Relaxed point defects in TbNiBC (P4/nmm)

Each is one defect in a periodic cell, named by the atoms that it adds and removes. Nearby atoms may have rearranged, and its site needn't be the most stable one. Unless it was free, the lattice is the bulk crystal's, which may come from another functional.

One interstitial H atom (B4C4HNi4Tb4), relaxed in r2SCAN with the lattice free:
17
Lattice="-3.6195 -3.5892 -0.0255 0 7.1783 0.051 0 17.8935 -7.3904" pbc="T T T"
C -0.888 16.986 -6.251
Tb -2.7 18.782 -6.188
C -0.892 20.575 -6.226
Tb -2.7 15.217 -6.124
B -0.887 13.407 -4.781
B -0.893 16.997 -4.756
Ni -2.7 9.82 -3.72
Ni -0.894 11.604 -3.719
Ni -2.7 13.393 -3.7
Ni -0.886 15.194 -3.693
B -2.7 4.409 -2.728
B -2.7 8.023 -2.679
Tb -0.837 2.616 -1.304
Tb -0.943 6.206 -1.278
C -2.7 0.862 -1.231
C -2.7 4.454 -1.187
H -2.7 3.489 -0.602
